Relaxed structures from a DFT study of S at the Σ5 (310)[001] symmetric tilt grain boundary in fcc Cu

They can include metastable forms and reference structures, such as a clean host or a free molecule. Learned potentials proposed many of the starting structures, and made any amorphous part.

A periodic cell (Cu159S), relaxed in r2SCAN with the first 24 atoms held:
160
Lattice="7.1513 5.6536 0 -7.1513 5.6536 0 0 0 23.2678" pbc="T T T"
Cu 0.894 0.896 0
Cu -4.469 4.713 0
Cu -0.894 4.713 0
Cu 2.682 4.714 0
Cu -2.682 6.549 0
Cu 0.894 6.549 0
Cu 4.47 6.549 0
Cu -0.894 10.367 0
Cu -2.681 3.13 1.147
Cu 0.894 3.131 1.147
Cu -2.682 8.784 1.147
Cu 0.894 8.784 1.147
Cu -0.894 1.404 1.563
Cu -4.469 7.059 1.563
Cu -0.894 7.058 1.563
Cu 2.682 7.058 1.563
Cu -0.894 1.404 21.704
Cu -4.469 7.059 21.704
Cu -0.894 7.058 21.704
Cu 2.682 7.058 21.704
Cu -2.681 3.13 22.12
Cu 0.894 3.131 22.12
Cu -2.682 8.784 22.12
Cu 0.894 8.784 22.12
Cu -6.255 5.356 2.094
Cu -2.681 5.356 2.096
Cu 0.895 5.356 2.096
Cu 4.471 5.357 2.094
Cu -4.468 3.694 2.7
Cu -0.893 3.693 2.703
Cu 2.683 3.696 2.702
Cu -0.892 9.349 2.701
Cu 0.894 1.952 3.284
Cu -2.681 7.608 3.287
Cu 0.895 7.606 3.284
Cu 4.471 7.606 3.291
Cu -4.469 5.928 3.823
Cu -0.893 5.928 3.824
Cu 2.683 5.931 3.824
Cu 6.261 5.931 3.824
Cu -2.681 4.238 4.381
Cu 0.895 4.239 4.382
Cu 4.472 4.24 4.38
Cu 0.896 9.893 4.382
Cu -0.889 2.54 4.966
Cu 2.681 2.536 4.961
Cu -0.89 8.191 4.959
Cu 2.682 8.196 4.963
Cu 0.895 0.836 5.531
Cu -2.681 6.488 5.527
Cu 0.894 6.492 5.528
Cu 4.472 6.491 5.535
Cu -4.468 4.806 6.086
Cu -0.89 4.807 6.085
Cu 2.684 4.801 6.084
Cu -0.892 10.455 6.084
Cu -2.678 3.118 6.642
Cu 0.891 3.101 6.645
Cu -2.68 8.746 6.633
Cu 0.9 8.759 6.643
Cu -0.895 1.406 7.227
Cu -4.468 7.057 7.235
Cu -0.89 7.061 7.23
Cu 2.689 7.065 7.224
Cu -6.258 5.366 7.797
Cu -2.676 5.372 7.796
Cu 0.897 5.366 7.794
Cu 4.469 5.367 7.783
Cu -4.473 3.699 8.34
Cu -0.882 3.695 8.338
Cu 2.637 3.667 8.322
Cu -0.846 9.325 8.325
Cu 0.882 1.955 8.925
Cu -2.677 7.591 8.928
Cu 0.914 7.612 8.918
Cu 4.471 7.649 8.892
Cu -4.474 5.935 9.515
Cu -0.88 5.933 9.512
Cu 2.655 5.976 9.511
Cu 6.286 5.976 9.51
S 4.464 4.262 9.966
Cu 0.895 4.244 10.106
Cu -2.679 4.268 10.062
Cu 0.896 9.904 10.108
Cu -0.925 2.531 10.498
Cu 2.641 2.462 10.507
Cu -0.84 8.114 10.506
Cu 2.713 8.185 10.497
Cu 0.835 0.916 11.632
Cu -4.458 4.787 11.636
Cu -0.9 4.787 11.635
Cu 2.817 4.752 11.607
Cu 0.957 6.566 11.638
Cu -1.026 10.411 11.606
Cu -2.678 6.581 11.713
Cu 4.473 6.766 11.852
Cu 2.677 2.514 12.805
Cu -0.849 2.573 12.799
Cu -0.881 8.17 12.804
Cu 2.644 8.23 12.798
Cu 0.951 4.28 13.145
Cu 0.843 9.938 13.143
Cu -2.678 4.259 13.214
Cu 4.473 4.227 13.315
Cu -4.484 5.946 13.747
Cu -0.871 5.945 13.748
Cu 2.7 5.972 13.72
Cu 6.244 5.972 13.723
Cu 0.895 1.97 14.366
Cu -2.677 7.592 14.351
Cu 0.901 7.626 14.364
Cu 4.471 7.643 14.35
Cu -4.49 3.717 14.933
Cu -0.869 3.716 14.934
Cu 2.673 3.704 14.944
Cu -0.881 9.359 14.944
Cu -6.267 5.382 15.46
Cu -2.677 5.373 15.472
Cu 0.909 5.383 15.461
Cu 4.471 5.399 15.491
Cu -0.894 1.423 16.035
Cu -4.468 7.068 16.033
Cu -0.888 7.069 16.034
Cu 2.687 7.077 16.034
Cu -2.679 3.122 16.608
Cu 0.898 3.119 16.623
Cu -2.679 8.771 16.61
Cu 0.894 8.773 16.621
Cu -4.471 4.818 17.18
Cu -0.888 4.817 17.181
Cu 2.684 4.819 17.184
Cu -0.894 10.473 17.184
Cu 0.895 0.85 17.732
Cu -2.679 6.502 17.73
Cu 0.896 6.501 17.732
Cu 4.472 6.508 17.742
Cu 2.685 2.548 18.301
Cu -0.893 2.55 18.299
Cu -0.895 8.202 18.3
Cu 2.684 8.204 18.299
Cu -2.68 4.248 18.879
Cu 0.896 4.248 18.883
Cu 4.47 4.246 18.881
Cu 0.893 9.902 18.883
Cu -4.469 5.938 19.441
Cu -0.894 5.937 19.442
Cu 2.681 5.938 19.445
Cu 6.259 5.938 19.444
Cu 0.894 1.96 19.979
Cu -2.681 7.613 19.979
Cu 0.894 7.613 19.978
Cu 4.471 7.616 19.979
Cu -4.469 3.699 20.564
Cu -0.895 3.7 20.564
Cu 2.682 3.7 20.567
Cu -0.895 9.353 20.567
Cu -6.255 5.359 21.17
Cu -2.681 5.359 21.169
Cu 0.892 5.359 21.171
Cu 4.469 5.36 21.17

A periodic cell (Cu159S), relaxed in r2SCAN with the first 24 atoms held:
160
Lattice="7.1513 5.6536 0 -7.1513 5.6536 0 0 0 23.2678" pbc="T T T"
Cu 0.894 0.896 0
Cu -4.469 4.713 0
Cu -0.894 4.713 0
Cu 2.682 4.714 0
Cu -2.682 6.549 0
Cu 0.894 6.549 0
Cu 4.47 6.549 0
Cu -0.894 10.367 0
Cu -2.681 3.13 1.147
Cu 0.894 3.131 1.147
Cu -2.682 8.784 1.147
Cu 0.894 8.784 1.147
Cu -0.894 1.404 1.563
Cu -4.469 7.059 1.563
Cu -0.894 7.058 1.563
Cu 2.682 7.058 1.563
Cu -0.894 1.404 21.704
Cu -4.469 7.059 21.704
Cu -0.894 7.058 21.704
Cu 2.682 7.058 21.704
Cu -2.681 3.13 22.12
Cu 0.894 3.131 22.12
Cu -2.682 8.784 22.12
Cu 0.894 8.784 22.12
Cu -6.257 5.352 2.096
Cu -2.681 5.354 2.096
Cu 0.896 5.354 2.096
Cu 4.468 5.352 2.094
Cu -4.469 3.689 2.7
Cu -0.893 3.689 2.705
Cu 2.683 3.688 2.699
Cu -0.893 9.341 2.702
Cu 0.892 1.942 3.285
Cu -2.683 7.6 3.285
Cu 0.899 7.6 3.285
Cu 4.469 7.596 3.285
Cu -4.469 5.921 3.822
Cu -0.891 5.923 3.817
Cu 2.684 5.92 3.822
Cu 6.256 5.915 3.82
Cu -2.683 4.224 4.379
Cu 0.897 4.223 4.376
Cu 4.466 4.227 4.381
Cu 0.9 9.881 4.382
Cu -0.894 2.515 4.96
Cu 2.678 2.526 4.959
Cu -0.891 8.186 4.953
Cu 2.686 8.177 4.964
Cu 0.894 0.82 5.53
Cu -2.685 6.473 5.525
Cu 0.899 6.473 5.526
Cu 4.469 6.473 5.532
Cu -4.466 4.78 6.087
Cu -0.892 4.772 6.059
Cu 2.681 4.783 6.086
Cu -0.891 10.442 6.083
Cu -2.68 3.078 6.649
Cu 0.894 3.081 6.647
Cu -2.683 8.747 6.642
Cu 0.897 8.744 6.644
Cu -0.89 1.375 7.235
Cu -4.473 7.034 7.222
Cu 2.685 7.034 7.228
Cu -0.893 7.061 7.168
Cu -6.26 5.34 7.795
Cu -2.698 5.326 7.784
Cu 0.911 5.329 7.789
Cu 4.476 5.344 7.795
Cu -0.89 3.624 8.322
Cu -4.47 3.658 8.348
Cu 2.687 3.66 8.347
Cu -0.893 9.331 8.345
Cu 0.898 1.924 8.924
Cu -2.704 7.595 8.881
Cu 0.915 7.596 8.886
Cu 4.471 7.582 8.928
S -0.903 5.909 9.439
Cu -4.507 5.91 9.512
Cu 2.722 5.915 9.518
Cu 6.258 5.92 9.533
Cu -2.715 4.169 10.1
Cu 0.937 4.163 10.1
Cu 4.482 4.194 10.072
Cu 0.882 9.845 10.071
Cu -0.889 2.485 10.496
Cu 2.711 2.466 10.506
Cu -0.897 8.051 10.499
Cu 2.656 8.127 10.507
Cu -4.48 4.782 11.631
Cu 2.701 4.782 11.633
Cu -0.887 4.915 11.566
Cu -0.893 10.363 11.621
Cu 0.867 0.937 11.664
Cu 4.5 6.591 11.658
Cu -2.776 6.656 11.905
Cu 1 6.664 11.911
Cu -0.892 2.619 12.772
Cu 2.63 2.583 12.805
Cu -0.89 8.21 12.809
Cu 2.749 8.239 12.806
Cu -2.658 4.321 13.184
Cu 0.879 4.319 13.182
Cu 4.475 4.272 13.212
Cu 0.897 9.923 13.21
Cu -4.5 5.984 13.748
Cu 2.718 5.985 13.748
Cu 6.262 5.993 13.697
Cu -0.891 5.991 13.757
Cu 0.87 2.004 14.355
Cu -2.698 7.65 14.355
Cu 0.919 7.651 14.357
Cu 4.503 7.657 14.358
Cu -4.453 3.738 14.939
Cu -0.89 3.739 14.944
Cu 2.673 3.738 14.938
Cu -0.89 9.387 14.939
Cu -6.263 5.402 15.467
Cu -2.682 5.409 15.473
Cu 0.902 5.408 15.473
Cu 4.483 5.402 15.468
Cu -0.889 1.435 16.035
Cu -4.48 7.093 16.034
Cu -0.891 7.098 16.033
Cu 2.698 7.093 16.034
Cu -2.676 3.142 16.62
Cu 0.894 3.142 16.62
Cu -2.684 8.788 16.611
Cu 0.902 8.789 16.613
Cu -4.471 4.836 17.185
Cu -0.891 4.84 17.183
Cu 2.687 4.835 17.184
Cu -0.891 10.484 17.185
Cu 0.893 0.864 17.734
Cu -2.684 6.518 17.733
Cu 0.9 6.519 17.733
Cu 4.477 6.519 17.733
Cu -0.892 2.564 18.302
Cu 2.681 2.561 18.301
Cu -0.892 8.215 18.299
Cu 2.686 8.216 18.302
Cu -2.681 4.26 18.884
Cu 0.895 4.261 18.884
Cu 4.472 4.257 18.881
Cu 0.896 9.91 18.882
Cu -4.472 5.947 19.445
Cu -0.894 5.947 19.443
Cu 2.685 5.947 19.443
Cu 6.259 5.946 19.443
Cu 0.893 1.967 19.98
Cu -2.681 7.62 19.978
Cu 0.896 7.621 19.977
Cu 4.471 7.62 19.98
Cu -4.469 3.705 20.568
Cu -0.894 3.706 20.568
Cu 2.682 3.705 20.566
Cu -0.893 9.358 20.568
Cu -6.257 5.362 21.17
Cu -2.682 5.363 21.17
Cu 0.896 5.364 21.17
Cu 4.472 5.361 21.169

A periodic cell (Cu159S), relaxed in r2SCAN with the first 24 atoms held:
160
Lattice="7.1513 5.6536 0 -7.1513 5.6536 0 0 0 23.2678" pbc="T T T"
Cu 0.894 0.896 0
Cu -4.469 4.713 0
Cu -0.894 4.713 0
Cu 2.682 4.714 0
Cu -2.682 6.549 0
Cu 0.894 6.549 0
Cu 4.47 6.549 0
Cu -0.894 10.367 0
Cu -2.681 3.13 1.147
Cu 0.894 3.131 1.147
Cu -2.682 8.784 1.147
Cu 0.894 8.784 1.147
Cu -0.894 1.404 1.563
Cu -4.469 7.059 1.563
Cu -0.894 7.058 1.563
Cu 2.682 7.058 1.563
Cu -0.894 1.404 21.704
Cu -4.469 7.059 21.704
Cu -0.894 7.058 21.704
Cu 2.682 7.058 21.704
Cu -2.681 3.13 22.12
Cu 0.894 3.131 22.12
Cu -2.682 8.784 22.12
Cu 0.894 8.784 22.12
Cu -6.258 5.358 2.094
Cu -2.682 5.357 2.094
Cu 0.894 5.357 2.093
Cu 4.469 5.358 2.092
Cu -4.468 3.699 2.698
Cu -0.894 3.699 2.699
Cu 2.68 3.698 2.695
Cu -0.893 9.351 2.696
Cu 0.893 1.956 3.283
Cu -2.682 7.61 3.283
Cu 0.895 7.609 3.283
Cu 4.47 7.61 3.284
Cu -4.47 5.935 3.819
Cu -0.892 5.935 3.818
Cu 2.682 5.933 3.818
Cu 6.257 5.932 3.821
Cu -2.681 4.244 4.381
Cu 0.894 4.242 4.378
Cu 4.47 4.241 4.368
Cu 0.896 9.895 4.378
Cu -0.895 2.545 4.96
Cu 2.681 2.545 4.957
Cu -0.888 8.198 4.958
Cu 2.685 8.198 4.959
Cu 0.889 0.844 5.524
Cu -2.679 6.5 5.52
Cu 0.902 6.497 5.523
Cu 4.469 6.495 5.525
Cu -4.472 4.814 6.077
Cu -0.889 4.815 6.076
Cu 2.689 4.806 6.073
Cu -0.897 10.458 6.074
Cu -2.682 3.114 6.642
Cu 0.893 3.111 6.641
Cu -2.68 8.768 6.63
Cu 0.897 8.763 6.645
Cu -0.897 1.408 7.222
Cu -4.479 7.074 7.212
Cu -0.879 7.074 7.212
Cu 2.688 7.061 7.223
Cu -6.278 5.367 7.777
Cu -2.681 5.388 7.77
Cu 0.917 5.37 7.775
Cu 4.472 5.365 7.786
Cu -4.478 3.691 8.313
Cu -0.881 3.694 8.312
Cu 2.678 3.701 8.326
Cu -0.884 9.351 8.332
Cu 0.874 1.958 8.91
Cu -2.68 7.624 8.87
Cu 0.918 7.612 8.916
Cu 4.474 7.594 8.895
Cu -4.497 5.946 9.451
Cu -0.862 5.947 9.451
Cu 2.697 5.952 9.532
Cu 6.251 5.95 9.532
Cu -2.678 4.231 9.957
Cu 4.473 4.228 10.043
Cu 0.88 4.269 10.078
Cu 0.916 9.919 10.081
Cu 2.644 2.525 10.448
Cu -0.919 2.542 10.477
Cu -0.857 8.173 10.454
Cu 2.719 8.197 10.48
Cu 0.842 0.932 11.567
Cu 2.708 4.735 11.628
Cu -4.417 4.796 11.607
Cu -0.938 4.796 11.608
Cu 0.952 6.586 11.564
Cu 4.475 6.593 11.638
Cu -0.911 10.388 11.626
S -2.667 6.471 12.324
Cu -0.88 2.514 12.777
Cu 2.66 2.523 12.783
Cu -0.853 8.178 12.787
Cu 2.673 8.168 12.78
Cu 0.891 4.233 13.17
Cu 4.476 4.279 13.227
Cu 0.908 9.889 13.17
Cu -2.676 4.176 13.261
Cu 2.662 5.938 13.734
Cu 6.285 5.938 13.731
Cu -4.52 5.918 13.806
Cu -0.828 5.917 13.811
Cu 4.474 7.58 14.335
Cu 0.895 1.952 14.364
Cu -2.673 7.642 14.429
Cu 0.907 7.61 14.375
Cu -0.881 3.669 14.947
Cu 2.678 3.692 14.939
Cu -0.877 9.348 14.94
Cu -4.472 3.671 14.951
Cu -6.255 5.358 15.482
Cu -2.678 5.354 15.525
Cu 0.905 5.358 15.483
Cu 4.475 5.364 15.476
Cu -0.892 1.391 16.038
Cu 2.692 7.044 16.042
Cu -4.473 7.06 16.064
Cu -0.879 7.061 16.068
Cu -2.676 3.092 16.616
Cu 0.895 3.099 16.629
Cu -2.678 8.766 16.631
Cu 0.902 8.755 16.636
Cu -4.47 4.801 17.195
Cu -0.886 4.8 17.193
Cu 2.683 4.799 17.191
Cu -0.886 10.455 17.192
Cu 0.892 0.835 17.748
Cu -2.679 6.497 17.748
Cu 0.904 6.488 17.747
Cu 4.475 6.484 17.741
Cu -0.895 2.534 18.305
Cu 2.683 2.539 18.316
Cu -0.889 8.193 18.318
Cu 2.69 8.19 18.305
Cu -2.678 4.238 18.884
Cu 0.896 4.235 18.889
Cu 4.473 4.237 18.887
Cu 0.896 9.891 18.892
Cu -4.468 5.929 19.448
Cu -0.891 5.928 19.447
Cu 2.687 5.928 19.449
Cu 6.258 5.929 19.451
Cu 0.893 1.952 19.985
Cu -2.679 7.607 19.984
Cu 0.899 7.607 19.985
Cu 4.472 7.606 19.983
Cu -4.467 3.694 20.569
Cu -0.894 3.693 20.567
Cu 2.683 3.696 20.572
Cu -0.892 9.351 20.573
Cu -6.254 5.357 21.173
Cu -2.679 5.357 21.172
Cu 0.894 5.357 21.172
Cu 4.472 5.356 21.175

A slab (Cu160S), relaxed in r2SCAN with the first 24 atoms held:
161
Lattice="7.1513 5.6536 0 -7.1513 5.6536 0 0 0 35.08" pbc="T T F"
Cu -0.896 1.426 16.55
Cu -4.472 7.081 16.55
Cu -0.896 7.08 16.55
Cu 2.679 7.08 16.55
Cu -2.684 3.153 16.962
Cu 0.891 3.153 16.962
Cu -2.684 8.807 16.962
Cu 0.891 8.807 16.962
Cu 0.891 0.918 18.105
Cu -4.472 4.739 18.09
Cu -0.896 4.739 18.09
Cu 2.679 4.74 18.09
Cu -2.684 6.572 18.105
Cu 0.891 6.572 18.105
Cu 4.467 6.572 18.105
Cu -0.896 10.393 18.09
Cu -2.684 3.146 19.253
Cu 0.891 3.147 19.253
Cu -2.684 8.8 19.253
Cu 0.891 8.8 19.253
Cu -0.896 1.416 19.671
Cu -4.472 7.071 19.671
Cu -0.896 7.07 19.671
Cu 2.679 7.07 19.671
S 0.901 3.168 6.001
Cu -0.802 4.838 6.454
Cu 2.601 4.839 6.455
Cu -4.432 4.872 6.493
Cu -0.921 10.524 6.493
Cu 0.899 0.885 6.88
Cu -2.61 6.475 6.985
Cu 4.408 6.475 6.986
Cu 0.899 6.608 7.011
Cu -0.928 2.515 7.426
Cu 2.727 2.514 7.427
Cu -0.91 8.228 7.482
Cu 2.709 8.229 7.483
Cu -2.646 4.231 8.014
Cu 4.445 4.23 8.014
Cu 0.899 9.912 7.983
Cu 0.899 4.26 8.139
Cu -4.47 5.975 8.622
Cu -0.882 5.984 8.636
Cu 2.678 5.984 8.637
Cu 6.267 5.974 8.621
Cu 0.898 1.992 9.219
Cu -2.699 7.678 9.173
Cu 0.899 7.705 9.195
Cu 4.496 7.678 9.173
Cu -4.457 3.707 9.743
Cu -0.899 9.36 9.744
Cu -0.898 3.7 9.761
Cu 2.693 3.699 9.76
Cu -6.254 5.379 10.307
Cu -2.679 5.392 10.314
Cu 0.898 5.405 10.326
Cu 4.474 5.392 10.316
Cu -0.893 1.427 10.882
Cu -4.464 7.082 10.882
Cu -0.901 7.096 10.881
Cu 2.697 7.096 10.879
Cu -2.68 3.131 11.457
Cu 0.896 3.136 11.452
Cu -2.678 8.785 11.456
Cu 0.897 8.786 11.453
Cu -4.468 4.823 12.014
Cu -0.895 4.83 12.023
Cu 2.688 4.829 12.023
Cu -0.891 10.477 12.012
Cu 0.895 0.861 12.576
Cu -2.682 6.517 12.58
Cu 0.896 6.521 12.573
Cu 4.473 6.516 12.58
Cu -0.892 2.562 13.142
Cu 2.682 2.561 13.141
Cu -0.891 8.218 13.146
Cu 2.682 8.218 13.148
Cu -2.683 4.261 13.719
Cu 0.896 4.263 13.714
Cu 4.472 4.261 13.72
Cu 0.894 9.914 13.72
Cu -4.471 5.952 14.284
Cu -0.895 5.956 14.281
Cu 2.682 5.957 14.282
Cu 6.257 5.952 14.285
Cu 0.893 1.979 14.823
Cu -2.685 7.632 14.825
Cu 0.892 7.629 14.825
Cu 4.47 7.632 14.824
Cu -4.471 3.718 15.407
Cu -0.896 3.718 15.401
Cu 2.679 3.719 15.402
Cu -0.896 9.371 15.406
Cu -6.259 5.38 16.006
Cu -2.681 5.38 16.007
Cu 0.892 5.379 16.003
Cu 4.466 5.379 16.006
Cu -6.26 5.373 20.201
Cu -2.684 5.373 20.2
Cu 0.891 5.373 20.2
Cu 4.466 5.373 20.199
Cu -4.472 3.714 20.801
Cu -0.896 3.713 20.801
Cu 2.679 3.713 20.801
Cu -0.896 9.368 20.8
Cu 0.893 1.97 21.393
Cu -2.683 7.623 21.392
Cu 0.893 7.623 21.392
Cu 4.468 7.623 21.392
Cu -4.47 5.945 21.932
Cu -0.895 5.945 21.932
Cu 2.682 5.945 21.933
Cu 6.256 5.945 21.932
Cu -2.682 4.256 22.487
Cu 0.894 4.256 22.489
Cu 4.469 4.255 22.487
Cu 0.894 9.909 22.488
Cu -0.893 2.56 23.066
Cu 2.682 2.56 23.066
Cu -0.894 8.214 23.066
Cu 2.682 8.214 23.066
Cu 0.894 0.86 23.636
Cu -2.682 6.513 23.637
Cu 0.894 6.514 23.636
Cu 4.469 6.513 23.637
Cu -4.47 4.822 24.195
Cu -0.895 4.823 24.195
Cu 2.681 4.822 24.196
Cu -0.895 10.476 24.195
Cu -2.682 3.128 24.762
Cu 0.894 3.127 24.761
Cu -2.682 8.781 24.762
Cu 0.894 8.781 24.762
Cu -0.894 1.442 25.332
Cu -4.469 7.095 25.332
Cu -0.894 7.095 25.331
Cu 2.682 7.095 25.332
Cu -6.257 5.413 25.892
Cu -2.682 5.412 25.892
Cu 0.894 5.412 25.891
Cu 4.47 5.412 25.892
Cu -4.468 3.713 26.442
Cu -0.892 3.713 26.442
Cu 2.683 3.713 26.442
Cu -0.892 9.366 26.442
Cu 0.897 1.959 27.066
Cu -2.679 7.612 27.066
Cu 0.896 7.612 27.066
Cu 4.472 7.612 27.066
Cu -4.468 5.945 27.606
Cu -0.892 5.945 27.605
Cu 2.684 5.945 27.606
Cu 6.259 5.945 27.605
Cu -2.679 4.257 28.079
Cu 0.897 4.257 28.079
Cu 4.472 4.257 28.079
Cu 0.896 9.91 28.078
Cu -0.891 2.604 28.58
Cu 2.684 2.604 28.58
Cu -0.892 8.257 28.58
Cu 2.684 8.257 28.58

A slab (Cu160S), relaxed in r2SCAN with the first 24 atoms held:
161
Lattice="7.1513 5.6536 0 -7.1513 5.6536 0 0 0 35.08" pbc="T T F"
Cu -0.896 1.426 16.55
Cu -4.472 7.081 16.55
Cu -0.896 7.08 16.55
Cu 2.679 7.08 16.55
Cu -2.684 3.153 16.962
Cu 0.891 3.153 16.962
Cu -2.684 8.807 16.962
Cu 0.891 8.807 16.962
Cu 0.891 0.918 18.105
Cu -4.472 4.739 18.09
Cu -0.896 4.739 18.09
Cu 2.679 4.74 18.09
Cu -2.684 6.572 18.105
Cu 0.891 6.572 18.105
Cu 4.467 6.572 18.105
Cu -0.896 10.393 18.09
Cu -2.684 3.146 19.253
Cu 0.891 3.147 19.253
Cu -2.684 8.8 19.253
Cu 0.891 8.8 19.253
Cu -0.896 1.416 19.671
Cu -4.472 7.071 19.671
Cu -0.896 7.07 19.671
Cu 2.679 7.07 19.671
S -4.464 6.849 5.589
Cu -4.464 4.784 6.455
Cu -0.86 4.84 6.503
Cu 2.685 4.949 6.489
Cu -0.922 10.495 6.501
Cu 0.857 0.879 6.902
Cu -2.637 6.533 6.902
Cu 0.874 6.545 7.009
Cu 4.497 6.547 7.007
Cu 2.684 2.607 7.404
Cu -0.886 2.571 7.504
Cu -0.895 8.225 7.505
Cu 2.684 8.21 7.491
Cu -2.677 4.221 8.023
Cu 0.908 4.25 8.035
Cu 4.463 4.251 8.035
Cu 0.896 9.876 8.023
Cu -0.924 5.985 8.62
Cu 2.684 5.986 8.643
Cu 6.293 5.986 8.618
Cu -4.466 5.961 8.651
Cu 0.91 2.016 9.174
Cu -2.692 7.67 9.174
Cu 0.889 7.672 9.207
Cu 4.48 7.672 9.207
Cu -4.467 3.707 9.743
Cu 2.684 3.692 9.721
Cu -0.886 3.71 9.758
Cu -0.899 9.365 9.759
Cu -6.257 5.394 10.312
Cu -2.68 5.394 10.311
Cu 0.89 5.399 10.317
Cu 4.477 5.4 10.316
Cu -0.885 1.437 10.886
Cu -4.468 7.091 10.882
Cu -0.898 7.091 10.887
Cu 2.684 7.091 10.884
Cu -2.685 8.786 11.45
Cu -2.681 3.135 11.453
Cu 0.899 3.132 11.45
Cu 0.895 8.788 11.452
Cu -4.469 4.825 12.017
Cu -0.892 4.83 12.018
Cu 2.683 4.827 12.001
Cu -0.893 10.483 12.018
Cu 0.896 0.862 12.579
Cu -2.684 6.516 12.578
Cu 0.894 6.519 12.583
Cu 4.471 6.519 12.585
Cu -0.892 2.564 13.142
Cu 2.682 2.565 13.14
Cu -0.895 8.216 13.142
Cu 2.682 8.214 13.144
Cu -2.682 4.26 13.719
Cu 0.895 4.262 13.714
Cu 4.467 4.262 13.716
Cu 0.891 9.914 13.719
Cu -4.471 5.955 14.284
Cu -0.896 5.954 14.286
Cu 2.68 5.951 14.281
Cu 6.257 5.954 14.286
Cu 0.892 1.977 14.824
Cu -2.683 7.63 14.825
Cu 0.892 7.631 14.826
Cu 4.468 7.631 14.826
Cu -4.472 3.717 15.401
Cu -0.896 3.718 15.404
Cu 2.679 3.716 15.401
Cu -0.897 9.371 15.404
Cu -6.258 5.379 16.006
Cu -2.685 5.379 16.007
Cu 0.892 5.379 16.006
Cu 4.468 5.379 16.006
Cu -6.261 5.373 20.199
Cu -2.684 5.373 20.198
Cu 0.891 5.373 20.199
Cu 4.466 5.373 20.199
Cu -4.472 3.713 20.8
Cu -0.897 3.713 20.802
Cu 2.679 3.714 20.8
Cu -0.897 9.367 20.802
Cu 0.892 1.969 21.392
Cu -2.684 7.623 21.392
Cu 0.892 7.624 21.392
Cu 4.468 7.624 21.392
Cu -4.47 5.945 21.932
Cu -0.894 5.944 21.932
Cu 2.681 5.944 21.932
Cu 6.256 5.944 21.932
Cu -2.683 4.256 22.488
Cu 0.893 4.255 22.488
Cu 4.469 4.255 22.487
Cu 0.894 9.909 22.489
Cu -0.894 2.56 23.066
Cu 2.682 2.561 23.066
Cu -0.894 8.213 23.066
Cu 2.681 8.214 23.066
Cu 0.893 0.86 23.637
Cu -2.683 6.513 23.637
Cu 0.893 6.513 23.636
Cu 4.468 6.513 23.637
Cu -4.471 4.822 24.196
Cu -0.895 4.822 24.196
Cu 2.68 4.822 24.195
Cu -0.896 10.476 24.196
Cu -2.683 3.127 24.762
Cu 0.892 3.127 24.762
Cu -2.683 8.781 24.762
Cu 0.893 8.78 24.762
Cu -0.895 1.442 25.333
Cu -4.47 7.095 25.332
Cu -0.895 7.095 25.333
Cu 2.681 7.095 25.333
Cu -6.258 5.412 25.892
Cu -2.682 5.412 25.893
Cu 0.893 5.413 25.892
Cu 4.469 5.412 25.892
Cu -4.469 3.712 26.443
Cu -0.894 3.713 26.443
Cu 2.682 3.713 26.443
Cu -0.893 9.366 26.443
Cu 0.895 1.958 27.068
Cu -2.68 7.612 27.067
Cu 0.896 7.612 27.068
Cu 4.471 7.612 27.068
Cu -4.469 5.945 27.607
Cu -0.893 5.945 27.608
Cu 2.683 5.945 27.607
Cu 6.258 5.945 27.607
Cu -2.681 4.257 28.081
Cu 0.896 4.257 28.081
Cu 4.471 4.257 28.08
Cu 0.896 9.911 28.081
Cu -0.893 2.605 28.582
Cu 2.683 2.604 28.581
Cu -0.893 8.258 28.582
Cu 2.683 8.258 28.583
